Relaxed surfaces of DySF (P4/nmm)

Miller indices refer to the conventional cell with roughly a = 3.8 Å, c = 6.8 Å. A slab's termination, or an adsorbate's site, needn't be the most stable one. Unless it was free, the lattice is the bulk crystal's, which may come from another functional.

A (001) slab (4 Dy, 4 F and 4 S atoms), relaxed in r2SCAN+rVV10:
12
Lattice="3.7512 0 0 0 3.7512 0 0 0 26.8995" pbc="T T F"
S 2.813 2.813 7.58
Dy 0.938 0.938 8.548
F 2.813 0.938 10.07
F 0.938 2.813 10.07
Dy 2.813 2.813 11.594
S 0.938 0.938 12.465
S 2.813 2.813 14.434
Dy 0.938 0.938 15.305
F 2.813 0.938 16.83
F 0.938 2.813 16.83
Dy 2.813 2.813 18.351
S 0.938 0.938 19.32
